Relaxed structures from a DFT study of In on Si's site next to interstitial C in Si (Fd-3m)

They can include metastable forms and reference structures, such as a clean host or a free molecule. Learned potentials proposed many of the starting structures, and made any amorphous part.

A periodic cell (CInSi255, charge -1), relaxed in DD-r2SCAN (8.5% exact exchange):
257
Lattice="-10.8755 10.8755 10.8755 10.8755 -10.8755 10.8755 10.8755 10.8755 -10.8755" pbc="T T T"
Si 10.9 8.192 -8.13
Si 9.496 12.212 -6.798
Si 9.59 6.918 -6.682
Si 6.943 9.514 -6.597
Si 10.888 5.461 -5.409
Si 5.448 10.866 -5.392
Si 8.151 13.585 -5.435
Si 5.439 16.307 -5.438
Si 5.404 5.316 -5.246
Si 8.278 8.189 -5.246
Si 9.507 4.087 -4.077
Si 6.813 6.781 -4.026
Si 12.252 6.802 -4.05
Si 4.084 9.51 -4.042
Si 6.8 12.242 -4.05
Si 4.027 4.009 -3.946
Si 9.585 9.567 -3.946
Si 5.435 2.67 -2.655
Si 10.868 2.725 -2.725
Si 2.685 5.432 -2.663
Si 8.167 5.427 -2.679
Si 13.608 5.444 -2.707
Si 5.445 8.149 -2.689
Si 10.923 8.159 -2.655
Si 2.717 10.877 -2.703
Si 8.162 10.909 -2.663
Si 5.436 13.602 -2.703
Si 9.513 1.362 -1.361
Si 12.232 4.081 -1.361
Si 17.669 4.072 -1.367
Si 4.071 17.67 -1.362
Si 4.07 1.325 -1.32
Si 1.33 4.073 -1.325
Si 6.796 4.067 -1.333
Si 4.071 6.796 -1.336
Si 9.527 6.798 -1.333
Si 1.351 9.522 -1.346
Si 6.798 9.523 -1.336
Si 4.072 12.243 -1.346
Si 5.438 -0.024 0.022
Si 2.709 2.711 0.014
Si 8.161 2.71 0.012
Si 13.596 2.718 -0.017
Si 19.017 2.698 0.003
Si 5.434 5.434 0.014
Si 10.884 5.433 0.012
Si 2.71 8.161 0.012
Si 8.16 8.16 0.014
Si 5.432 10.884 0.012
Si 2.705 13.606 0.003
Si 2.706 19.027 -0.001
Si 12.28 1.314 1.347
Si 6.801 1.348 1.367
Si 17.647 1.33 1.35
Si 1.348 1.351 1.362
Si 4.073 4.073 1.367
Si 9.536 4.058 1.366
Si 14.957 4.067 1.354
Si 1.347 6.797 1.365
Si 6.798 6.796 1.367
Si 12.246 6.792 1.367
Si 4.061 9.532 1.368
Si 9.521 9.521 1.367
Si 6.796 12.247 1.365
Si 1.316 12.278 1.367
Si 4.068 14.964 1.36
Si 1.337 17.68 1.359
Si -1.366 20.38 1.364
Si 13.676 -0.082 2.666
Si 2.73 0.013 2.72
Si 8.167 -0.01 2.719
Si 19.004 -0.038 2.723
Si -0.018 2.703 2.721
Si 5.446 2.719 2.719
Si 10.909 2.684 2.705
Si 16.314 2.703 2.716
Si 2.709 5.434 2.719
Si 8.167 5.427 2.715
Si 13.604 5.427 2.719
Si 10.875 8.148 2.719
Si -0.013 8.163 2.717
Si 5.43 8.164 2.716
Si 2.69 10.904 2.712
Si 8.16 10.885 2.719
Si 5.431 13.607 2.717
Si -0.077 13.671 2.69
Si 2.704 16.326 2.715
Si 16.626 -3.032 3.21
Si 4.069 -4.065 4.07
Si 9.526 -4.072 4.079
Si 6.801 -1.368 4.073
Si 12.282 -1.382 4.064
Si 1.381 -1.33 4.085
Si 9.539 1.342 4.072
Si 14.976 1.312 4.064
Si 4.088 1.364 4.073
Si 1.345 4.068 4.069
Si 6.807 4.074 4.073
Si 12.252 4.055 4.072
Si 17.666 4.068 4.079
Si -1.378 6.797 4.066
Si 4.071 6.798 4.071
Si 9.52 6.787 4.073
Si 1.345 9.529 4.07
Si 6.795 9.522 4.071
Si 12.23 9.506 4.073
Si 4.064 12.249 4.07
Si -1.383 12.266 4.066
Si 1.328 14.977 4.066
Si 14.956 -4.224 4.279
Si 5.436 -5.414 5.418
Si 10.884 -5.432 5.441
Si 2.718 -2.712 5.445
Si 8.162 -2.721 5.437
Si 5.44 -0.009 5.426
Si 10.907 -0.021 5.425
Si 2.715 2.715 5.424
Si 8.171 2.706 5.423
Si 13.615 2.687 5.425
Si -0.021 5.432 5.415
Si 5.438 5.437 5.423
Si 10.887 5.423 5.423
Si -2.744 8.158 5.418
Si 2.708 8.165 5.421
Si 8.157 8.156 5.423
Si -5.445 10.876 5.445
Si -0.022 10.896 5.414
Si 5.429 10.886 5.421
Si 2.698 13.616 5.414
Si 13.604 -2.73 5.483
Si 0.001 0.003 5.455
Si -2.743 13.582 5.467
Si 9.519 -6.793 6.795
Si 6.798 -4.075 6.797
Si 12.227 -4.082 6.826
Si 4.082 -1.356 6.8
Si 9.528 -1.364 6.789
Si 6.802 1.346 6.775
Si 1.361 1.367 6.801
Si 12.242 1.352 6.796
Si -1.365 4.075 6.795
Si 4.072 4.075 6.77
Si 9.522 4.072 6.783
Si 14.958 4.066 6.789
Si -4.082 6.796 6.797
Si 1.331 6.799 6.756
Si 6.792 6.802 6.779
Si 12.248 6.792 6.775
Si -6.801 9.512 6.8
Si -1.395 9.527 6.759
Si 4.07 9.524 6.779
Si 9.519 9.522 6.77
Si -4.084 12.218 6.826
Si 1.343 12.251 6.771
Si 6.795 12.263 6.756
Si 4.067 14.989 6.759
Si 8.162 -0.005 8.141
Si 5.434 2.706 8.118
Si 2.688 5.435 8.098
Si 8.156 5.438 8.127
Si 13.599 5.432 8.141
Si -0.048 8.159 8.094
Si 5.432 8.162 8.135
Si 10.888 8.16 8.118
Si 2.701 10.893 8.119
Si 8.159 10.906 8.098
Si 5.434 13.642 8.094
Si 10.869 -8.157 8.162
Si 8.156 -5.438 8.158
Si 5.441 -2.716 8.16
Si 10.868 -2.718 8.173
Si 2.723 0.005 8.162
Si -0.001 2.725 8.162
Si 10.877 2.716 8.15
Si -2.719 5.438 8.158
Si -5.441 8.153 8.16
Si -8.162 10.871 8.162
Si -2.726 10.861 8.169
Si 4.023 6.79 9.445
Si 1.289 9.53 9.425
Si 6.803 9.571 9.445
Si 4.064 12.304 9.425
Si 4.091 -4.078 9.526
Si 9.507 -4.078 9.525
Si 6.8 -1.353 9.514
Si 4.084 1.369 9.511
Si 9.507 1.358 9.503
Si -4.079 4.087 9.525
Si 1.364 4.088 9.508
Si 6.795 4.057 9.461
Si 12.236 4.087 9.503
Si -1.353 6.8 9.509
Si 9.537 6.799 9.461
Si -4.079 9.503 9.526
Si 12.225 9.51 9.511
Si 9.506 12.23 9.508
Si 1.393 -1.351 9.556
Si -1.354 1.388 9.55
Si 8.15 2.726 10.85
Si 5.38 5.389 10.766
Si 10.868 5.444 10.85
Si 2.63 8.177 10.754
Si 8.205 8.214 10.766
Si 5.416 10.963 10.754
Si 5.444 -5.444 10.877
Si 10.851 -5.442 10.897
Si 2.742 -2.72 10.897
Si 8.15 -2.715 10.878
Si 0.008 0.009 10.89
Si 5.442 0.012 10.875
Si 10.863 0.014 10.878
Si -2.715 2.743 10.897
Si 2.725 2.732 10.875
Si -5.442 5.443 10.878
Si 0.02 5.452 10.878
Si -2.713 8.15 10.877
Si 0 10.873 10.859
Si 10.862 10.869 10.875
Si 6.455 7.139 11.84
Si 4.071 9.523 11.972
Si 9.494 -6.811 12.241
Si 6.795 -4.08 12.234
Si 4.089 -1.352 12.241
Si 9.505 -1.349 12.236
Si 1.368 1.37 12.238
Si 6.79 1.381 12.235
Si -1.346 4.1 12.241
Si 4.09 4.084 12.24
Si 9.433 4.16 12.177
Si -4.077 6.799 12.234
Si 1.388 6.823 12.226
Si -6.805 9.504 12.241
Si -1.348 9.512 12.23
C 5.276 8.318 12.466
Si 8.142 -5.445 13.594
Si 5.439 -2.718 13.591
Si 2.705 -0.012 13.595
Si 8.143 0.014 13.59
Si 0.016 2.737 13.597
Si 5.402 2.694 13.621
Si -2.712 5.452 13.594
Si 2.756 5.465 13.598
In 7.892 5.702 13.635
Si -5.439 8.155 13.591
Si 0.015 8.156 13.592
Si 4.086 -4.083 14.949
Si 6.783 -1.351 14.946
Si -1.35 1.374 14.944
Si -4.079 4.096 14.941
Si 4.048 1.337 14.961
Si 1.382 4.098 14.953
Si 6.676 4.004 15.07
Si 2.727 -2.721 16.302
Si 0.003 0.004 16.3
Si -2.714 2.74 16.291
Si 2.715 2.718 16.331
Si 1.351 1.357 17.676

A periodic cell (CInSi255, net moment 1 μB), relaxed in r2SCAN:
257
Lattice="-10.8885 10.8885 10.8885 10.8885 -10.8885 10.8885 10.8885 10.8885 -10.8885" pbc="T T T"
Si 9.534 9.523 -9.519
Si 10.921 8.202 -8.141
Si 9.518 12.238 -6.8
Si 9.613 6.929 -6.689
Si 6.96 9.542 -6.62
Si 10.905 5.464 -5.413
Si 5.448 10.879 -5.406
Si 8.16 13.605 -5.44
Si 5.444 16.328 -5.444
Si 5.41 5.322 -5.262
Si 8.288 8.2 -5.262
Si 9.518 4.091 -4.082
Si 14.96 4.11 -4.112
Si 12.268 6.81 -4.054
Si 6.81 12.254 -4.058
Si 4.028 4.016 -3.954
Si 6.819 6.791 -4.037
Si 4.089 9.52 -4.049
Si 9.593 9.582 -3.954
Si 5.443 2.677 -2.662
Si 10.881 2.728 -2.727
Si 2.688 5.439 -2.666
Si 8.176 5.433 -2.687
Si 13.625 5.449 -2.708
Si 5.451 8.158 -2.694
Si 10.933 8.167 -2.662
Si 2.719 10.89 -2.707
Si 8.17 10.921 -2.666
Si 5.441 13.615 -2.709
Si 9.524 1.364 -1.363
Si 12.246 4.086 -1.363
Si 17.691 4.08 -1.367
Si 4.077 17.69 -1.364
Si 4.075 1.329 -1.324
Si 1.332 4.078 -1.327
Si 6.804 4.073 -1.336
Si 4.076 6.805 -1.338
Si 9.536 6.805 -1.336
Si 1.354 9.533 -1.349
Si 6.805 9.533 -1.338
Si 4.076 12.256 -1.349
Si 5.445 -0.022 0.021
Si 2.714 2.716 0.012
Si 8.17 2.714 0.012
Si 13.609 2.724 -0.01
Si 19.045 2.709 -0.001
Si 5.441 5.441 0.013
Si 10.896 5.44 0.012
Si 2.713 8.172 0.012
Si 8.168 8.168 0.013
Si 5.438 10.896 0.012
Si 2.708 13.621 0.003
Si 2.714 19.05 -0.001
Si 12.287 1.323 1.353
Si 17.675 1.344 1.354
Si 1.353 1.355 1.365
Si 6.808 1.351 1.368
Si 4.079 4.079 1.368
Si 9.544 4.065 1.367
Si 14.973 4.077 1.358
Si 1.349 6.806 1.366
Si 6.805 6.804 1.368
Si 12.258 6.801 1.368
Si 4.066 9.543 1.369
Si 9.531 9.531 1.368
Si 1.319 12.29 1.368
Si 6.803 12.26 1.366
Si 4.074 14.98 1.361
Si 1.346 17.7 1.362
Si 5.442 -2.725 2.723
Si 13.68 -0.07 2.684
Si 2.736 0.014 2.723
Si 8.173 -0.008 2.724
Si 19.045 -0.019 2.722
Si -0.013 2.711 2.723
Si 5.452 2.723 2.721
Si 10.916 2.693 2.715
Si 16.332 2.713 2.72
Si 2.713 5.442 2.72
Si 8.175 5.435 2.718
Si 13.617 5.437 2.724
Si -0.012 8.172 2.72
Si 5.436 8.173 2.719
Si 10.886 8.157 2.721
Si 2.694 10.915 2.716
Si 8.168 10.897 2.72
Si 5.438 13.621 2.72
Si -0.071 13.68 2.701
Si 2.711 16.342 2.72
Si 16.699 -3.09 3.249
Si 4.076 -4.074 4.079
Si 9.533 -4.079 4.085
Si 6.807 -1.367 4.081
Si 12.286 -1.384 4.07
Si 1.387 -1.33 4.091
Si 9.546 1.346 4.079
Si 14.993 1.324 4.07
Si 4.094 1.366 4.077
Si 1.35 4.077 4.075
Si 6.815 4.079 4.077
Si 12.264 4.064 4.079
Si 17.688 4.076 4.085
Si -1.379 6.806 4.071
Si 4.076 6.807 4.074
Si 9.53 6.795 4.077
Si 1.346 9.54 4.074
Si 6.803 9.533 4.074
Si 12.243 9.515 4.077
Si -1.383 12.275 4.074
Si 4.069 12.263 4.074
Si 1.334 14.993 4.074
Si 14.956 -4.239 4.268
Si 5.443 -5.426 5.43
Si 10.893 -5.439 5.448
Si 8.17 -2.723 5.444
Si 5.445 -0.005 5.437
Si 10.915 -0.017 5.434
Si 2.718 2.717 5.429
Si 8.177 2.712 5.433
Si 13.626 2.695 5.434
Si -0.023 5.439 5.421
Si 5.443 5.442 5.426
Si 10.897 5.432 5.433
Si -2.741 8.167 5.43
Si 2.71 8.173 5.425
Si 8.167 8.166 5.426
Si -0.019 10.906 5.425
Si 5.436 10.899 5.425
Si 2.704 13.629 5.425
Si 2.723 -2.717 5.452
Si 13.619 -2.727 5.483
Si 0.004 0.003 5.461
Si -5.451 10.887 5.452
Si -2.743 13.593 5.476
Si 9.528 -6.801 6.804
Si 6.805 -4.081 6.805
Si 12.244 -4.09 6.83
Si 4.087 -1.359 6.809
Si 9.537 -1.366 6.797
Si 1.365 1.369 6.81
Si 6.81 1.352 6.789
Si 12.255 1.354 6.804
Si -1.366 4.082 6.804
Si 4.078 4.077 6.776
Si 9.533 4.077 6.793
Si 14.976 4.072 6.797
Si -4.087 6.804 6.805
Si 1.33 6.809 6.763
Si 6.802 6.807 6.782
Si 12.257 6.8 6.789
Si -6.809 9.523 6.809
Si -1.389 9.538 6.776
Si 4.072 9.537 6.782
Si 9.533 9.531 6.775
Si -4.089 12.23 6.835
Si 1.345 12.265 6.783
Si 6.8 12.279 6.763
Si 5.437 2.713 8.136
Si 2.682 5.431 8.099
Si 8.164 5.445 8.138
Si -0.04 8.166 8.116
Si 5.438 8.171 8.132
Si 10.897 8.173 8.136
Si 2.706 10.903 8.132
Si 8.178 10.927 8.099
Si 5.444 13.649 8.116
Si 10.883 -8.164 8.17
Si 8.166 -5.443 8.167
Si 5.447 -2.72 8.169
Si 10.883 -2.72 8.179
Si 2.725 0.003 8.17
Si 8.171 -0.005 8.152
Si -0.003 2.726 8.17
Si 10.889 2.72 8.161
Si -2.725 5.444 8.167
Si 13.615 5.439 8.152
Si -5.448 8.162 8.169
Si -8.17 10.884 8.17
Si -2.728 10.873 8.181
Si 4.025 6.796 9.435
Si 6.814 9.584 9.435
Si 4.095 -4.082 9.537
Si 9.52 -4.083 9.534
Si 6.808 -1.356 9.525
Si 4.088 1.366 9.524
Si 9.519 1.358 9.514
Si -4.084 4.089 9.534
Si 1.362 4.089 9.519
Si 6.807 4.065 9.482
Si 12.251 4.09 9.514
Si -1.36 6.807 9.522
Si 9.544 6.802 9.482
Si -4.085 9.515 9.537
Si 1.3 9.545 9.453
Si 12.244 9.522 9.524
Si 9.52 12.248 9.519
Si 4.065 12.31 9.453
Si 1.392 -1.354 9.565
Si -1.357 1.389 9.561
Si 5.358 5.391 10.77
Si 2.64 8.161 10.766
Si 8.218 8.251 10.77
Si 5.448 10.969 10.766
Si 5.449 -5.448 10.891
Si 10.865 -5.447 10.909
Si 2.743 -2.724 10.909
Si 8.162 -2.718 10.89
Si 0.005 0.007 10.901
Si 5.448 0.007 10.888
Si 10.877 0.013 10.891
Si -2.721 2.745 10.909
Si 2.723 2.727 10.883
Si 8.159 2.723 10.867
Si -5.449 5.448 10.89
Si 0.012 5.453 10.887
Si 10.887 5.45 10.867
Si -2.72 8.16 10.891
Si -0.003 10.888 10.879
Si 10.882 10.886 10.883
Si 6.49 7.12 11.844
Si 4.062 9.547 11.996
Si 6.803 -4.083 12.249
Si 9.518 -1.353 12.25
Si 9.458 4.151 12.188
Si -4.084 6.807 12.249
Si 1.377 6.823 12.242
Si -1.356 9.525 12.246
Si 9.508 -6.815 12.257
Si 4.094 -1.356 12.257
Si 1.366 1.368 12.254
Si 6.798 1.375 12.251
Si -1.353 4.102 12.257
Si 4.086 4.076 12.258
Si -6.811 9.516 12.257
C 5.286 8.324 12.506
Si 8.152 -5.449 13.61
Si 5.446 -2.721 13.611
Si 2.707 -0.016 13.611
Si 8.156 0.01 13.609
Si 0.01 2.734 13.611
Si 5.408 2.689 13.636
Si -2.718 5.458 13.61
Si 2.74 5.453 13.611
Si 0.008 8.166 13.608
In 7.924 5.685 13.665
Si 4.088 -4.087 14.969
Si 6.795 -1.355 14.968
Si 4.051 1.334 14.979
Si -1.356 1.371 14.964
Si -4.085 4.1 14.959
Si 1.372 4.092 14.977
Si 6.68 3.997 15.088
Si 2.726 -2.724 16.325
Si 0.004 0.003 16.318
Si -2.718 2.744 16.309
Si 2.718 2.717 16.35
Si 1.352 1.356 17.698

A periodic cell (CInSi255, charge -1), relaxed in r2SCAN:
257
Lattice="-10.8885 10.8885 10.8885 10.8885 -10.8885 10.8885 10.8885 10.8885 -10.8885" pbc="T T T"
Si 10.913 8.202 -8.14
Si 9.508 12.227 -6.805
Si 9.602 6.927 -6.69
Si 6.95 9.527 -6.605
Si 10.901 5.468 -5.415
Si 5.454 10.879 -5.398
Si 8.16 13.602 -5.441
Si 5.446 16.327 -5.445
Si 5.41 5.322 -5.253
Si 8.288 8.2 -5.253
Si 9.518 4.092 -4.082
Si 12.267 6.81 -4.055
Si 6.808 12.257 -4.055
Si 4.032 4.014 -3.951
Si 6.821 6.789 -4.032
Si 4.089 9.521 -4.046
Si 9.596 9.578 -3.951
Si 5.441 2.674 -2.658
Si 10.881 2.729 -2.728
Si 2.688 5.438 -2.666
Si 8.177 5.433 -2.683
Si 13.624 5.451 -2.71
Si 5.451 8.159 -2.692
Si 10.936 8.169 -2.658
Si 2.72 10.89 -2.706
Si 8.172 10.922 -2.666
Si 5.443 13.618 -2.706
Si 9.524 1.363 -1.363
Si 12.247 4.086 -1.363
Si 17.69 4.077 -1.368
Si 4.076 17.691 -1.364
Si 4.075 1.327 -1.322
Si 1.332 4.077 -1.327
Si 6.804 4.072 -1.334
Si 4.076 6.804 -1.338
Si 9.539 6.806 -1.334
Si 1.353 9.533 -1.347
Si 6.806 9.534 -1.338
Si 4.077 12.257 -1.347
Si 5.444 -0.024 0.022
Si 2.712 2.714 0.014
Si 8.17 2.713 0.012
Si 13.612 2.722 -0.017
Si 19.04 2.702 0.003
Si 5.441 5.441 0.014
Si 10.897 5.44 0.012
Si 2.713 8.171 0.012
Si 8.169 8.169 0.014
Si 5.439 10.897 0.012
Si 2.708 13.622 0.003
Si 2.71 19.05 -0.001
Si 12.295 1.315 1.348
Si 6.81 1.35 1.369
Si 17.668 1.332 1.352
Si 1.35 1.352 1.364
Si 4.078 4.078 1.368
Si 9.547 4.063 1.367
Si 14.975 4.071 1.356
Si 1.348 6.806 1.367
Si 6.806 6.804 1.368
Si 12.26 6.801 1.369
Si 4.066 9.544 1.369
Si 9.532 9.532 1.368
Si 1.317 12.293 1.369
Si 6.805 12.262 1.367
Si 4.073 14.982 1.362
Si 1.339 17.701 1.361
Si -1.368 20.405 1.366
Si 13.692 -0.082 2.67
Si 2.734 0.013 2.723
Si 8.177 -0.01 2.722
Si 19.027 -0.037 2.726
Si -0.019 2.706 2.724
Si 5.452 2.722 2.722
Si 10.922 2.688 2.709
Si 16.333 2.707 2.719
Si 2.712 5.441 2.722
Si 8.176 5.434 2.718
Si 13.62 5.433 2.722
Si -0.013 8.172 2.72
Si 5.437 8.173 2.719
Si 10.888 8.158 2.722
Si 2.693 10.917 2.715
Si 8.169 10.898 2.722
Si 5.438 13.623 2.72
Si -0.077 13.687 2.694
Si 2.708 16.346 2.718
Si 16.648 -3.038 3.217
Si 4.074 -4.069 4.075
Si 9.537 -4.077 4.084
Si 6.809 -1.37 4.078
Si 12.296 -1.384 4.069
Si 1.383 -1.331 4.09
Si 9.55 1.343 4.077
Si 14.994 1.314 4.069
Si 4.093 1.366 4.077
Si 1.346 4.073 4.074
Si 6.815 4.079 4.078
Si 12.267 4.06 4.077
Si 17.687 4.073 4.084
Si -1.38 6.805 4.071
Si 4.076 6.806 4.075
Si 9.531 6.795 4.078
Si 1.346 9.541 4.075
Si 6.804 9.534 4.075
Si 12.244 9.517 4.077
Si -1.385 12.28 4.071
Si 4.069 12.264 4.075
Si 1.33 14.995 4.071
Si 14.972 -4.229 4.284
Si 5.442 -5.42 5.424
Si 10.897 -5.439 5.447
Si 8.172 -2.724 5.444
Si 5.446 -0.009 5.432
Si 10.92 -0.021 5.432
Si 2.718 2.718 5.431
Si 8.18 2.71 5.43
Si 13.631 2.69 5.432
Si -0.021 5.438 5.422
Si 5.445 5.443 5.429
Si 10.9 5.43 5.43
Si -2.747 8.168 5.424
Si 2.711 8.174 5.427
Si 8.167 8.165 5.429
Si -0.022 10.909 5.421
Si 5.436 10.899 5.427
Si 2.701 13.632 5.421
Si 2.721 -2.715 5.452
Si 13.619 -2.732 5.491
Si 0.001 0.003 5.462
Si -5.452 10.889 5.452
Si -2.746 13.598 5.473
Si 9.53 -6.801 6.803
Si 6.806 -4.08 6.805
Si 12.242 -4.087 6.834
Si 4.086 -1.358 6.808
Si 9.539 -1.366 6.797
Si 6.81 1.348 6.782
Si 1.363 1.369 6.809
Si 12.256 1.354 6.804
Si -1.366 4.08 6.803
Si 4.077 4.079 6.778
Si 9.533 4.077 6.791
Si 14.976 4.071 6.797
Si -4.087 6.804 6.805
Si 1.332 6.808 6.764
Si 6.8 6.81 6.787
Si 12.262 6.8 6.782
Si -6.809 9.524 6.808
Si -1.397 9.538 6.767
Si 4.075 9.535 6.787
Si 9.531 9.533 6.778
Si -4.089 12.232 6.834
Si 1.345 12.265 6.78
Si 6.803 12.278 6.764
Si 4.072 15.007 6.767
Si 5.441 2.709 8.128
Si 2.691 5.441 8.108
Si 8.166 5.444 8.136
Si -0.047 8.169 8.104
Si 5.438 8.172 8.144
Si 10.901 8.169 8.128
Si 2.704 10.906 8.129
Si 8.169 10.919 8.108
Si 5.441 13.657 8.104
Si 10.882 -8.166 8.172
Si 8.166 -5.445 8.168
Si 5.448 -2.719 8.169
Si 10.881 -2.721 8.182
Si 2.726 0.005 8.172
Si 8.172 -0.005 8.151
Si -0.001 2.729 8.172
Si 10.89 2.72 8.16
Si -2.722 5.444 8.168
Si 13.615 5.439 8.151
Si -5.448 8.162 8.169
Si -8.172 10.884 8.172
Si -2.729 10.874 8.179
Si 1.292 9.541 9.437
Si 4.069 12.318 9.437
Si 4.096 -4.083 9.538
Si 9.518 -4.083 9.537
Si 6.808 -1.354 9.525
Si 4.088 1.371 9.523
Si 9.518 1.36 9.514
Si -4.083 4.092 9.537
Si 1.365 4.093 9.519
Si 6.803 4.062 9.472
Si 12.25 4.092 9.514
Si -1.355 6.808 9.52
Si 4.028 6.799 9.456
Si 9.548 6.807 9.472
Si -4.084 9.514 9.538
Si 12.239 9.522 9.523
Si 6.811 9.582 9.456
Si 9.517 12.245 9.519
Si 1.395 -1.353 9.567
Si -1.356 1.39 9.562
Si 5.386 5.395 10.778
Si 2.634 8.186 10.768
Si 8.215 8.225 10.778
Si 5.424 10.976 10.768
Si 5.45 -5.451 10.89
Si 10.863 -5.449 10.91
Si 2.745 -2.723 10.91
Si 8.16 -2.718 10.891
Si 0.008 0.009 10.902
Si 5.449 0.012 10.888
Si 10.876 0.014 10.891
Si -2.718 2.747 10.91
Si 2.729 2.736 10.888
Si 8.159 2.729 10.863
Si -5.449 5.45 10.891
Si 0.02 5.459 10.891
Si 10.881 5.451 10.863
Si -2.716 8.16 10.89
Si 0 10.886 10.872
Si 10.874 10.882 10.888
Si 6.464 7.146 11.852
Si 4.075 9.535 11.987
Si 6.803 -4.085 12.248
Si 6.798 1.383 12.25
Si 9.446 4.164 12.192
Si -4.082 6.807 12.248
Si 1.389 6.831 12.241
Si -1.35 9.524 12.244
Si 9.505 -6.819 12.256
Si 4.094 -1.354 12.256
Si 9.516 -1.351 12.25
Si 1.369 1.372 12.253
Si -1.348 4.105 12.256
Si 4.094 4.089 12.255
Si -6.813 9.516 12.256
C 5.282 8.327 12.481
Si 8.151 -5.452 13.61
Si 5.445 -2.721 13.608
Si 2.708 -0.012 13.612
Si 8.153 0.014 13.606
Si 0.016 2.74 13.613
Si 5.408 2.697 13.637
Si -2.715 5.459 13.61
Si 2.759 5.471 13.614
In 7.9 5.71 13.65
Si -5.446 8.165 13.608
Si 0.015 8.166 13.608
Si 4.091 -4.088 14.966
Si 6.791 -1.353 14.964
Si 4.053 1.338 14.978
Si -1.352 1.375 14.962
Si -4.084 4.101 14.959
Si 1.383 4.102 14.972
Si 6.683 4.008 15.087
Si 2.731 -2.725 16.321
Si 0.003 0.004 16.319
Si -2.717 2.743 16.31
Si 2.718 2.721 16.35
Si 1.353 1.359 17.697
